Relaxed point defects in SbBi3S6 (P21/m)

Each is one defect in a periodic cell, named by the atoms that it adds and removes. Nearby atoms may have rearranged, and its site needn't be the most stable one. Unless it was free, the lattice is the bulk crystal's, which may come from another functional.

S in place of one Bi atom (Bi17S37Sb6, charge -3), loosely relaxed in r2SCAN+rVV10:
60
Lattice="0.0498 0 11.1013 11.3398 0 0.1125 0 11.8833 0" pbc="T T T"
S 7.238 11.065 0.184
Bi 1.833 2.951 0.349
Bi 1.774 6.904 0.292
Bi 1.865 10.944 0.392
S 7.185 3.113 0.607
S 7.024 6.923 0.759
S 10.751 2.996 1.528
S 10.759 6.937 1.543
S 10.771 10.897 1.522
S 5.928 11.36 1.709
Bi 5.799 4.864 1.889
S 2.438 4.959 2.145
S 2.415 8.906 2.148
Bi 5.476 8.863 2.124
S 2.402 1.013 2.161
S 8.024 4.924 3.548
S 7.945 8.959 3.494
Bi 0.076 1.026 3.619
S 8.089 1.02 3.56
Bi 0.193 4.986 3.636
Bi 0.14 8.917 3.673
S 5.129 2.985 4.333
S 5.098 6.906 4.31
S 5.031 10.836 4.445
S 1.418 10.923 4.847
S 1.425 2.984 4.877
S 1.433 6.966 4.925
Sb 7.433 10.936 5.103
Sb 7.468 2.891 5.153
Sb 7.38 6.911 5.207
Sb 3.973 1.193 6
Sb 3.969 5.017 6.094
Sb 3.931 9.054 6.097
S 10.064 0.965 6.35
S 9.996 4.911 6.292
S 9.996 8.902 6.284
S 6.245 1.041 7.015
S 6.257 5.056 7.052
S 6.217 8.883 7.091
Bi 0.036 10.861 7.406
Bi 11.314 2.969 7.563
Bi 11.206 6.895 7.583
S 3.365 3.046 7.716
S 3.22 10.941 7.686
S 3.313 6.926 7.807
S 9.006 2.98 9.005
S 8.9 6.941 9.035
S 9.075 10.881 8.985
Bi 5.611 6.979 9.218
Bi 5.55 11.01 9.151
Bi 5.703 2.995 9.354
S 0.709 0.991 9.636
S 0.607 4.97 9.666
S 0.651 8.886 9.661
S 4.359 1.092 10.475
S 4.313 4.94 10.546
S 4.392 8.994 10.557
Bi 9.59 0.974 10.798
Bi 9.568 8.922 10.811
Bi 9.448 4.894 10.886

S in place of one Bi atom (Bi17S37Sb6, charge -5), loosely relaxed in r2SCAN+rVV10:
60
Lattice="0.0498 0 11.1013 11.3398 0 0.1125 0 11.8833 0" pbc="T T T"
S 7.36 3.458 0.282
Bi 1.884 6.979 0.339
Bi 1.615 10.9 0.322
Bi 1.711 2.857 0.378
S 7.029 6.905 0.772
S 7.121 10.669 0.875
S 5.027 1.785 1.586
S 10.698 2.999 1.598
S 10.783 6.881 1.576
S 10.619 10.788 1.561
Bi 5.62 4.524 1.874
Bi 5.626 8.794 1.886
S 2.478 4.917 2.148
S 2.126 0.86 2.164
S 2.367 8.901 2.173
S 8.03 1.066 3.497
S 8.031 4.882 3.481
S 8.008 8.897 3.533
Bi 0.198 4.92 3.632
Bi 11.242 0.976 3.741
Bi 0.11 8.853 3.657
S 5.122 6.868 4.299
S 5.114 10.889 4.288
S 5.156 3.018 4.392
S 1.396 2.879 4.838
S 1.463 6.932 4.942
S 1.364 10.902 4.864
Sb 7.527 3.001 5.11
Sb 7.422 11.024 5.111
Sb 7.41 7.027 5.2
Sb 3.983 0.865 6.067
Sb 4.045 4.919 6.062
Sb 4.042 8.967 6.106
S 10.075 4.854 6.306
S 10.023 8.859 6.322
S 10.038 0.857 6.426
S 6.302 0.966 6.967
S 6.344 8.881 7.006
S 6.297 5.011 7.075
Bi 0.124 10.825 7.411
Bi 0.084 2.87 7.489
Bi 11.269 6.864 7.555
S 3.413 2.893 7.721
S 3.401 6.977 7.759
S 3.397 10.906 7.761
S 9.064 3 8.883
S 8.923 6.886 9.012
S 9.063 10.712 9.032
Bi 5.793 3.083 9.173
Bi 5.655 7.028 9.329
S 0.787 4.891 9.55
S 0.619 0.96 9.649
Bi 6.319 11.416 9.614
S 0.573 8.807 9.713
S 4.351 4.947 10.472
Bi 8.902 0.995 10.646
S 4.256 8.806 10.635
S 4.439 1.275 10.813
Bi 9.654 4.934 10.78
Bi 9.446 8.837 10.962

S in place of one Bi atom (Bi17S37Sb6, charge -7), loosely relaxed in r2SCAN+rVV10:
60
Lattice="0.0498 0 11.1013 11.3398 0 0.1125 0 11.8833 0" pbc="T T T"
Bi 1.803 6.95 0.377
Bi 1.935 10.837 0.44
Bi 1.825 2.967 0.487
S 7.119 10.83 0.594
S 7.178 3.033 0.695
S 7.096 6.963 0.871
S 10.748 6.978 1.617
Bi 5.231 1.417 1.69
S 10.788 2.95 1.653
S 10.876 10.842 1.771
Bi 5.223 4.53 1.859
Bi 5.721 9.024 1.862
S 2.403 0.968 2.294
S 2.346 5.045 2.261
S 2.512 8.832 2.273
S 8.04 1.03 3.509
S 8.044 4.855 3.502
S 8.01 9.012 3.471
Bi 0.166 8.948 3.631
Bi 11.314 4.951 3.733
Bi 11.31 0.933 3.788
S 5.061 6.975 4.137
S 5.048 10.948 4.257
S 5.136 2.884 4.399
S 1.307 2.992 4.928
S 1.433 6.856 4.93
S 1.302 10.919 5.01
Sb 7.512 2.945 5.104
Sb 7.327 6.972 5.07
Sb 7.318 10.944 5.184
Sb 3.917 8.911 6.004
Sb 3.868 5.026 6.129
Sb 3.979 1.075 6.166
S 9.953 8.655 6.17
S 10.004 4.952 6.346
S 9.902 1.025 6.362
S 6.259 5.076 6.826
S 6.204 8.891 6.873
S 6.267 0.946 7.054
Bi 0.08 6.927 7.32
Bi 11.277 2.973 7.501
S 3.344 6.929 7.732
S 3.338 10.833 7.716
Bi 10.924 10.813 7.691
S 3.37 3.102 7.754
S 8.504 10.345 8.645
S 8.984 3.167 9.056
S 9.089 6.948 9.172
Bi 6.351 3.518 9.299
Bi 5.646 10.842 9.329
Bi 6.24 6.614 9.554
S 0.647 8.98 9.673
S 1.018 1.01 9.769
S 0.67 4.921 9.767
S 10.391 0.319 9.913
S 4.307 1.013 10.4
S 4.189 5.13 10.602
S 4.265 9.006 10.61
Bi 9.444 9.219 10.808
Bi 9.572 4.949 10.898

S in place of one Bi atom (Bi17S37Sb6, charge +2, atomic moments summing to 0.7 μB), relaxed in r2SCAN+rVV10:
60
Lattice="0.0498 0 11.1013 11.3398 0 0.1125 0 11.8833 0" pbc="T T T"
Bi 1.81 2.967 0.176
Bi 1.833 6.917 0.329
Bi 1.839 10.901 0.356
S 7.114 2.959 0.647
S 7.042 6.945 0.738
S 7.045 10.852 0.74
S 10.828 2.975 1.517
S 10.771 6.965 1.523
S 10.77 10.85 1.53
Bi 5.803 1.009 1.946
Bi 5.791 4.916 1.938
Bi 5.67 8.905 1.996
S 2.474 0.989 2.093
S 2.48 4.95 2.081
S 2.44 8.905 2.176
S 8.074 1.013 3.506
S 8.069 4.939 3.499
S 8.003 8.91 3.508
Bi 0.292 1.055 3.564
Bi 0.31 4.913 3.559
Bi 0.189 8.928 3.763
S 5.099 2.98 4.169
S 5.123 6.914 4.214
S 5.133 10.926 4.211
S 1.463 2.979 4.906
S 1.357 6.889 4.997
S 1.342 10.97 4.993
Sb 7.377 2.98 5.103
Sb 7.41 6.957 5.139
Sb 7.416 10.868 5.142
Sb 3.94 8.919 6.045
Sb 3.916 1.011 6.064
Sb 3.912 4.955 6.07
S 9.909 1.324 6.429
S 9.934 4.548 6.42
S 10.008 8.894 6.358
S 6.256 8.911 6.942
S 6.23 1.027 6.964
S 6.227 4.933 6.969
S 10.41 2.935 7.594
S 3.299 2.977 7.721
S 3.363 6.947 7.713
Bi 11.208 6.894 7.688
S 3.365 10.899 7.707
Bi 11.215 10.89 7.698
Bi 5.582 2.986 9.122
S 8.904 2.959 9.077
S 8.91 6.891 9.077
S 8.917 10.926 9.084
Bi 5.655 6.948 9.224
Bi 5.649 10.914 9.226
S 0.576 8.898 9.529
S 0.628 0.962 9.691
S 0.629 4.967 9.685
S 4.36 1.001 10.485
S 4.358 4.986 10.482
S 4.353 8.94 10.473
Bi 9.528 8.906 10.838
Bi 9.654 0.891 10.991
Bi 9.651 5.043 10.991

S in place of one Bi atom (Bi17S37Sb6, charge -2, atomic moments summing to 0.7 μB), loosely relaxed in r2SCAN+rVV10:
60
Lattice="0.0498 0 11.1013 11.3398 0 0.1125 0 11.8833 0" pbc="T T T"
Bi 1.833 2.969 0.337
Bi 1.777 6.897 0.29
S 7.269 11.135 0.267
Bi 1.857 10.927 0.358
S 7.175 3.1 0.623
S 6.984 6.93 0.796
S 10.764 2.986 1.537
S 10.766 6.936 1.548
S 10.786 10.896 1.518
S 5.889 11.581 1.65
Bi 5.759 4.859 1.873
S 2.428 0.999 2.141
S 2.44 4.959 2.14
S 2.45 8.903 2.139
Bi 5.499 8.925 2.184
S 8.002 0.96 3.533
S 8.002 4.91 3.529
S 7.946 9.012 3.462
Bi 0.149 1.004 3.598
Bi 0.199 4.98 3.645
Bi 0.184 8.919 3.682
S 5.088 2.986 4.337
S 5.083 6.944 4.267
S 5.044 10.816 4.458
S 1.438 2.981 4.881
S 1.446 6.956 4.936
S 1.446 10.919 4.879
Sb 7.43 2.875 5.122
Sb 7.437 10.925 5.143
Sb 7.374 6.883 5.163
Sb 3.963 1.184 6.01
Sb 3.968 4.992 6.117
Sb 3.933 8.995 6.112
S 10.029 0.966 6.324
S 9.982 4.915 6.28
S 9.979 8.891 6.267
S 6.242 1.032 7.01
S 6.28 5.057 7.018
S 6.216 8.872 7.099
Bi 11.292 2.964 7.543
Bi 11.295 10.869 7.526
Bi 11.193 6.893 7.575
S 3.377 3.046 7.73
S 3.278 10.93 7.713
S 3.325 6.921 7.828
S 8.996 2.986 9.008
S 8.895 6.93 9.049
S 9.035 10.877 9.018
Bi 5.55 10.988 9.113
Bi 5.632 6.983 9.244
Bi 5.744 2.985 9.377
S 0.72 0.99 9.613
S 0.603 4.963 9.666
S 0.641 8.882 9.658
S 4.34 1.072 10.459
S 4.32 4.922 10.531
S 4.418 9.014 10.561
Bi 9.626 1.003 10.8
Bi 9.587 8.887 10.833
Bi 9.46 4.893 10.892

S in place of one Bi atom (Bi17S37Sb6, charge -4, atomic moments summing to 0.6 μB), loosely relaxed in r2SCAN+rVV10:
60
Lattice="0.0498 0 11.1013 11.3398 0 0.1125 0 11.8833 0" pbc="T T T"
S 7.363 3.33 0.347
Bi 1.806 6.922 0.318
Bi 1.704 10.83 0.377
Bi 1.819 2.88 0.48
S 7.12 10.721 0.732
S 6.993 6.904 0.76
S 4.913 1.786 1.497
S 10.627 10.808 1.51
S 10.709 2.95 1.562
S 10.76 6.903 1.578
Bi 5.646 4.595 1.783
Bi 5.673 8.874 1.898
S 2.132 0.824 2.213
S 2.428 4.933 2.169
S 2.383 8.891 2.176
S 8.002 1.056 3.467
S 8.043 4.922 3.486
S 8.03 8.89 3.488
Bi 0.137 4.951 3.68
Bi 0.126 8.858 3.694
Bi 11.246 0.969 3.776
S 5.118 6.929 4.307
S 5.128 10.859 4.285
S 5.141 3.038 4.368
S 1.38 2.901 4.827
S 1.44 6.926 4.946
S 1.358 10.898 4.911
Sb 7.502 2.975 5.092
Sb 7.438 6.98 5.134
Sb 7.435 11.023 5.088
Sb 4.056 4.936 6.044
Sb 3.998 0.959 6.071
Sb 4.069 9.022 6.124
S 10.055 4.855 6.327
S 9.989 8.854 6.331
S 10.008 0.905 6.423
S 6.327 0.959 6.954
S 6.305 5.021 7.069
S 6.342 8.924 7.086
Bi 0.076 2.903 7.456
Bi 11.357 10.819 7.535
Bi 11.239 6.872 7.629
S 3.44 2.903 7.718
S 3.388 6.975 7.76
S 3.44 10.996 7.82
S 9.12 2.957 8.97
S 8.893 6.877 9.016
S 8.997 10.82 9.059
Bi 5.859 3.007 9.178
Bi 5.63 7.002 9.266
Bi 6.013 11.057 9.445
S 0.77 4.904 9.612
S 0.596 0.944 9.695
S 0.55 8.825 9.698
S 4.358 4.91 10.458
S 4.326 8.967 10.554
S 4.409 1.218 10.716
Bi 9.468 0.955 10.814
Bi 9.588 4.908 10.81
Bi 9.405 8.863 10.939

S in place of one Sb atom (Bi18S37Sb5, charge +1), loosely relaxed in r2SCAN+rVV10:
60
Lattice="0.0498 0 11.1013 11.3398 0 0.1125 0 11.8833 0" pbc="T T T"
Bi 1.775 2.977 0.309
Bi 1.805 6.959 0.332
Bi 1.809 10.89 0.34
S 6.944 2.946 0.656
S 7.052 6.845 0.802
S 7.068 10.895 0.825
S 10.784 2.984 1.565
S 10.778 6.936 1.58
S 10.776 10.913 1.572
Bi 5.584 0.966 1.83
Bi 5.528 4.923 1.793
Bi 5.733 8.889 2.041
S 2.503 1.01 2.124
S 2.483 4.948 2.124
S 2.472 8.923 2.143
S 7.923 1.335 3.508
S 7.896 4.673 3.481
S 8.008 8.815 3.545
Bi 0.262 1.028 3.712
Bi 0.247 4.969 3.702
Bi 0.217 8.938 3.655
S 5.163 2.963 4.185
S 5.089 6.873 4.249
S 5.137 10.868 4.232
S 7.199 2.944 4.555
S 1.505 3.006 4.961
S 1.464 6.972 4.955
S 1.484 10.91 4.954
Sb 7.356 6.754 5.23
Sb 7.39 10.663 5.237
Sb 3.947 8.93 5.99
Sb 4.002 0.957 6.202
S 9.942 0.975 6.248
S 9.926 4.939 6.246
Sb 3.951 5.031 6.162
S 9.93 8.915 6.266
S 6.326 8.895 6.884
S 6.271 4.981 7.016
S 6.301 0.935 7.078
Bi 11.151 2.957 7.533
Bi 11.157 6.91 7.531
Bi 11.185 10.903 7.515
S 3.418 7.007 7.74
S 3.376 2.964 7.78
S 3.42 10.832 7.752
Bi 5.751 2.937 9.121
S 8.919 2.983 9.08
S 8.929 6.95 9.098
S 8.941 10.904 9.093
Bi 5.741 10.879 9.239
Bi 5.726 6.933 9.286
S 0.623 4.967 9.648
S 0.623 1.001 9.651
S 0.632 8.918 9.68
S 4.382 0.965 10.426
S 4.341 4.988 10.411
S 4.395 8.906 10.53
Bi 9.602 1.002 10.873
Bi 9.602 4.965 10.875
Bi 9.619 8.934 10.897

S in place of one Sb atom (Bi18S37Sb5, charge -1), relaxed in r2SCAN+rVV10:
60
Lattice="0.0498 0 11.1013 11.3398 0 0.1125 0 11.8833 0" pbc="T T T"
Bi 1.82 2.933 0.346
Bi 1.779 6.93 0.327
Bi 1.854 10.874 0.338
S 6.998 6.912 0.709
S 7.005 10.761 0.663
S 7.052 3.012 0.788
S 10.807 10.875 1.543
S 10.77 2.959 1.563
S 10.754 6.911 1.577
Bi 5.542 4.955 1.777
Bi 5.647 8.883 1.928
Bi 5.897 0.959 2.108
S 2.469 0.978 2.155
S 2.461 4.922 2.154
S 2.434 8.889 2.157
S 8.207 0.619 3.33
S 7.931 5.155 3.458
S 7.983 8.816 3.493
Bi 0.192 0.998 3.667
Bi 0.212 4.938 3.71
Bi 0.182 8.916 3.669
S 5.456 3.107 4.195
S 5.14 10.871 4.244
S 5.047 6.972 4.346
S 7.45 3.473 4.545
S 1.439 6.943 4.947
S 1.437 10.898 4.925
S 1.46 2.974 4.956
Sb 7.511 10.891 5.011
Sb 7.37 7.014 5.222
Sb 3.993 4.944 6.147
Sb 3.938 8.889 6.055
Sb 4.034 0.975 6.214
S 9.927 0.957 6.275
S 9.929 4.912 6.272
S 9.942 8.88 6.292
S 6.306 1.011 7.122
S 6.183 8.925 7.076
S 6.221 5.014 7.154
Bi 11.148 2.936 7.537
Bi 11.193 10.891 7.521
Bi 11.164 6.886 7.558
S 3.292 6.946 7.732
S 3.368 2.949 7.805
S 3.313 10.974 7.752
S 8.926 2.946 9.106
S 8.907 6.915 9.085
S 8.947 10.885 9.088
Bi 5.712 2.931 9.174
Bi 5.628 6.948 9.153
Bi 5.648 10.927 9.239
S 0.619 0.971 9.684
S 0.607 4.935 9.668
S 0.616 8.885 9.675
S 4.299 4.957 10.461
S 4.262 8.938 10.504
S 4.411 1.025 10.565
Bi 9.606 0.955 10.91
Bi 9.577 4.924 10.891
Bi 9.568 8.911 10.878

S in place of one Sb atom (Bi18S37Sb5, charge -3), loosely relaxed in r2SCAN+rVV10:
60
Lattice="0.0498 0 11.1013 11.3398 0 0.1125 0 11.8833 0" pbc="T T T"
Bi 1.886 2.896 0.392
Bi 1.813 6.888 0.35
Bi 1.799 10.862 0.372
S 6.983 7.019 0.641
S 6.962 10.86 0.682
S 7.01 2.965 0.793
S 10.834 2.916 1.532
S 10.772 6.87 1.549
S 10.75 10.827 1.54
Bi 5.643 8.935 1.825
Bi 5.517 1.12 2.082
S 2.422 0.931 2.174
S 2.419 4.912 2.175
Bi 5.866 4.924 2.216
S 2.41 8.866 2.168
S 8.105 0.63 3.22
S 8.157 5.351 3.422
S 7.955 8.993 3.511
Bi 0.116 4.941 3.646
Bi 0.164 8.919 3.736
Bi 11.193 1.121 3.938
S 8.692 2.39 4.069
S 5.174 2.925 4.104
S 5.102 6.969 4.265
S 5.072 10.953 4.262
S 1.386 6.894 4.932
S 1.328 2.949 4.958
S 1.42 10.821 4.986
Sb 7.448 6.973 5.089
Sb 7.392 10.88 5.14
Sb 4.076 1.221 5.972
Sb 4.013 5.088 6.07
Sb 3.891 9.087 6.104
S 9.892 4.88 6.315
S 9.934 8.847 6.334
S 9.964 0.791 6.413
S 6.272 1.087 7.064
S 6.25 5.017 7.06
S 6.181 9.006 7.058
Bi 11.123 2.928 7.591
Bi 11.161 6.836 7.585
Bi 11.327 10.762 7.571
S 3.358 3.059 7.703
S 3.282 6.976 7.709
S 3.321 10.986 7.713
S 8.897 2.911 9.125
S 8.914 6.87 9.099
S 8.962 10.839 9.094
Bi 5.642 3.049 9.178
Bi 5.61 6.933 9.192
Bi 5.641 10.983 9.153
S 0.608 0.943 9.697
S 0.596 4.895 9.663
S 0.589 8.813 9.715
S 4.333 1.076 10.47
S 4.35 5.019 10.528
S 4.259 8.979 10.465
Bi 9.569 0.906 10.917
Bi 9.583 4.907 10.922
Bi 9.513 8.883 10.91

S in place of one Sb atom (Bi18S37Sb5, charge -5), loosely relaxed in r2SCAN+rVV10:
60
Lattice="0.0498 0 11.1013 11.3398 0 0.1125 0 11.8833 0" pbc="T T T"
Bi 1.772 6.876 0.339
Bi 1.827 10.845 0.348
Bi 1.838 2.968 0.362
S 7.16 10.813 0.515
S 7.028 6.881 0.578
S 7.138 3.08 0.673
S 10.802 2.946 1.522
S 10.767 10.831 1.495
S 10.75 6.881 1.562
Bi 5.327 9.349 1.735
Bi 5.099 0.543 1.847
Bi 5.922 4.97 1.996
S 2.381 0.957 2.166
S 2.397 4.92 2.185
S 2.363 8.864 2.164
S 8.211 0.508 3.278
S 8.179 5.326 3.423
S 7.981 9.002 3.534
Bi 0.099 4.971 3.667
Bi 0.094 8.953 3.774
Bi 11.059 1.169 3.986
S 8.592 2.382 4.034
S 5.109 6.921 4.279
S 5.086 3.039 4.42
S 5.15 10.979 4.452
S 1.381 6.931 4.916
S 1.411 10.863 4.944
S 1.335 2.971 4.96
Sb 7.454 6.981 5.038
Sb 7.499 10.848 5.187
Sb 4.11 4.898 5.894
Sb 4.095 1.275 5.974
Sb 3.873 8.969 6.214
S 9.944 4.891 6.345
S 10.005 8.869 6.373
S 10.008 0.845 6.457
S 6.284 1.097 7.149
S 6.255 5.014 7.134
S 6.2 8.926 7.115
Bi 0.073 10.796 7.448
Bi 11.241 2.991 7.631
Bi 11.233 6.827 7.642
S 3.375 3.047 7.742
S 3.247 7.035 7.789
S 3.312 10.89 7.781
S 8.954 2.931 9.083
S 8.945 6.91 9.061
S 9.056 10.858 9.05
Bi 5.681 10.955 9.059
Bi 5.721 3.068 9.214
Bi 5.579 6.886 9.182
S 0.641 0.965 9.695
S 0.58 4.915 9.681
S 0.612 8.844 9.716
S 4.328 1.029 10.424
S 4.258 9.005 10.475
S 4.299 4.972 10.573
Bi 9.578 0.938 10.901
Bi 9.503 8.927 10.908
Bi 9.363 4.937 10.956

S in place of one Sb atom (Bi18S37Sb5, charge -7), loosely relaxed in r2SCAN+rVV10:
60
Lattice="0.0498 0 11.1013 11.3398 0 0.1125 0 11.8833 0" pbc="T T T"
Bi 1.923 6.948 0.23
Bi 1.782 2.966 0.297
Bi 1.716 10.887 0.277
S 7.038 6.919 0.578
S 7.135 3.088 0.734
S 7.182 10.712 0.771
S 10.746 2.953 1.493
S 10.796 6.89 1.48
S 10.699 10.844 1.471
Bi 5.205 9.222 1.72
Bi 4.984 0.452 1.919
S 2.287 0.943 2.149
S 2.374 4.941 2.119
Bi 5.899 5.028 2.122
S 2.28 8.891 2.131
S 8.151 0.573 3.349
S 8.172 5.374 3.435
Bi 0.103 4.984 3.609
S 7.999 8.985 3.61
Bi 11.341 8.931 3.815
Bi 10.988 1.186 3.937
S 8.582 2.421 4.132
S 5.073 3.063 4.284
S 5.102 6.904 4.288
S 5.147 10.874 4.446
S 1.368 10.877 4.836
S 1.317 2.971 4.882
S 1.375 6.957 4.856
Sb 7.413 6.984 5.154
Sb 7.483 10.835 5.249
Sb 4.131 4.714 5.866
Sb 3.989 1.039 6.113
S 10.006 4.894 6.312
Sb 3.885 8.964 6.32
S 10.056 8.882 6.361
S 10.097 0.83 6.481
S 6.279 1.149 6.998
S 6.228 4.978 7.134
S 6.199 8.927 7.142
Bi 0.301 10.813 7.358
Bi 0.038 2.978 7.495
Bi 11.247 6.843 7.576
S 3.349 2.918 7.731
S 3.293 10.984 7.795
S 3.194 7.083 7.866
S 9.002 3.036 8.976
S 8.978 6.898 9.041
S 9.119 10.756 8.984
Bi 5.557 6.904 9.211
Bi 5.869 2.944 9.408
Bi 6.418 11.492 9.354
S 0.563 0.98 9.635
S 0.598 4.93 9.672
S 0.606 8.851 9.703
S 4.304 1.046 10.487
S 4.214 8.934 10.479
S 4.325 4.95 10.589
Bi 9.133 0.959 10.668
Bi 9.409 4.949 10.96
Bi 9.517 8.853 10.958

S in place of one Sb atom (Bi18S37Sb5, charge +2, atomic moments summing to 0.7 μB), relaxed in r2SCAN+rVV10:
60
Lattice="0.0498 0 11.1013 11.3398 0 0.1125 0 11.8833 0" pbc="T T T"
Bi 1.772 2.976 0.306
Bi 1.803 6.952 0.335
Bi 1.8 10.884 0.333
S 6.949 2.949 0.681
S 7.049 6.853 0.809
S 7.065 10.894 0.831
S 10.785 2.982 1.562
S 10.777 6.936 1.575
S 10.773 10.917 1.572
Bi 5.55 0.962 1.827
Bi 5.506 4.938 1.79
Bi 5.715 8.895 2.018
S 2.512 1.005 2.116
S 2.487 4.948 2.117
S 2.48 8.918 2.136
S 7.925 1.366 3.506
S 7.873 4.682 3.472
S 7.979 8.805 3.552
Bi 0.277 1.035 3.712
Bi 0.257 4.962 3.705
Bi 0.226 8.939 3.651
S 5.138 2.966 4.167
S 5.118 10.884 4.241
S 5.064 6.868 4.275
S 7.171 2.973 4.525
S 1.526 3.01 4.968
S 1.476 6.971 4.955
S 1.494 10.912 4.956
Sb 7.38 10.649 5.24
Sb 7.344 6.781 5.252
Sb 3.938 8.919 5.992
Sb 4.042 0.918 6.246
S 9.931 0.992 6.226
S 9.919 4.94 6.239
Sb 3.969 5.038 6.169
S 9.926 8.913 6.249
S 6.327 8.899 6.882
S 6.28 4.969 7.031
S 6.331 0.937 7.098
Bi 11.137 2.962 7.538
Bi 11.161 6.91 7.523
Bi 11.163 10.913 7.501
S 3.424 7.01 7.744
S 3.396 2.931 7.781
S 3.428 10.826 7.772
Bi 5.799 2.93 9.144
S 8.909 2.985 9.082
S 8.926 6.946 9.09
S 8.93 10.906 9.092
Bi 5.74 6.919 9.289
Bi 5.778 10.877 9.267
S 0.618 0.995 9.644
S 0.627 4.962 9.634
S 0.633 8.928 9.659
S 4.387 0.964 10.423
S 4.338 4.974 10.397
S 4.394 8.903 10.512
Bi 9.606 1.002 10.88
Bi 9.613 4.97 10.875
Bi 9.623 8.929 10.883

S in place of one Sb atom (Bi18S37Sb5, charge -2, atomic moments summing to 0.7 μB), loosely relaxed in r2SCAN+rVV10:
60
Lattice="0.0498 0 11.1013 11.3398 0 0.1125 0 11.8833 0" pbc="T T T"
Bi 1.827 2.907 0.38
Bi 1.809 6.887 0.361
Bi 1.791 10.846 0.353
S 6.987 6.978 0.681
S 6.982 10.897 0.738
S 7.002 2.963 0.767
S 10.778 2.943 1.549
S 10.749 10.844 1.547
S 10.764 6.892 1.564
Bi 5.657 8.945 1.854
Bi 5.573 1.115 2.108
Bi 5.787 4.932 2.126
S 2.391 0.941 2.168
S 2.419 4.921 2.163
S 2.414 8.875 2.169
S 8.151 0.781 3.247
S 8.133 5.161 3.373
S 7.974 8.925 3.508
Bi 0.127 4.936 3.673
Bi 0.16 8.917 3.702
Bi 0.048 1.046 3.778
S 5.153 2.923 4.155
S 5.134 6.929 4.228
S 5.091 10.944 4.222
S 8.606 2.415 4.346
S 1.384 6.914 4.942
S 1.375 2.962 4.969
S 1.409 10.871 4.958
Sb 7.463 6.84 5.073
Sb 7.367 10.777 5.166
Sb 4.09 1.268 5.919
Sb 4.023 5.093 6.046
Sb 3.896 9.072 6.102
S 9.891 4.888 6.307
S 9.922 8.871 6.325
S 9.962 0.845 6.375
S 6.266 5.019 7.043
S 6.234 9.012 6.973
S 6.269 1.053 7.06
Bi 11.128 2.923 7.594
Bi 11.139 6.855 7.581
Bi 11.257 10.787 7.602
S 3.379 3.072 7.678
S 3.33 7.007 7.698
S 3.306 10.911 7.719
S 8.895 2.935 9.123
S 8.898 6.893 9.1
S 8.943 10.857 9.105
Bi 5.595 10.997 9.142
Bi 5.649 3.02 9.16
Bi 5.636 6.929 9.205
S 0.595 0.953 9.702
S 0.586 4.919 9.676
S 0.577 8.851 9.706
S 4.318 1.073 10.479
S 4.354 5.018 10.502
S 4.292 8.962 10.491
Bi 9.548 0.941 10.926
Bi 9.563 4.927 10.925
Bi 9.516 8.897 10.917

S in place of one Sb atom (Bi18S37Sb5, charge -4, atomic moments summing to 0.6 μB), loosely relaxed in r2SCAN+rVV10:
60
Lattice="0.0498 0 11.1013 11.3398 0 0.1125 0 11.8833 0" pbc="T T T"
Bi 1.881 2.954 0.401
Bi 1.806 6.924 0.36
Bi 1.863 10.887 0.381
S 7.052 2.973 0.725
S 6.934 6.996 0.655
S 6.989 10.88 0.67
S 10.819 2.945 1.537
S 10.781 10.848 1.535
S 10.766 6.88 1.569
Bi 5.586 8.976 1.838
Bi 5.366 0.915 1.876
Bi 5.882 4.934 2.099
S 2.418 0.978 2.182
S 2.418 4.935 2.195
S 2.39 8.888 2.196
S 8.108 0.637 3.217
S 8.161 5.326 3.397
S 7.972 8.997 3.486
Bi 0.103 4.964 3.67
Bi 0.128 8.949 3.751
Bi 11.117 1.142 3.979
S 8.657 2.405 4.09
S 5.099 6.945 4.192
S 5.11 2.994 4.324
S 5.101 10.974 4.258
S 1.367 6.928 4.938
S 1.327 2.96 4.956
Sb 7.429 6.964 5.033
S 1.406 10.849 4.991
Sb 7.423 10.888 5.099
Sb 4.069 4.83 5.885
Sb 4.1 1.187 5.952
Sb 3.858 8.977 6.186
S 9.915 4.887 6.343
S 9.933 8.868 6.364
S 9.981 0.823 6.453
S 6.282 1.043 7.098
S 6.239 5.024 7.051
S 6.187 8.958 7.061
Bi 11.211 2.965 7.626
Bi 11.17 6.854 7.614
Bi 11.351 10.779 7.571
S 3.388 3.037 7.684
S 3.24 7.017 7.738
S 3.315 10.909 7.764
S 8.953 2.92 9.112
Bi 5.529 6.91 9.126
S 8.92 6.898 9.119
S 8.983 10.847 9.111
Bi 5.655 10.945 9.107
Bi 5.73 3.087 9.18
S 0.639 0.96 9.705
S 0.601 4.915 9.675
S 0.605 8.846 9.741
S 4.347 1.074 10.437
S 4.325 4.969 10.531
S 4.264 8.995 10.526
Bi 9.596 0.916 10.929
Bi 9.524 4.896 10.933
Bi 9.532 8.904 10.936
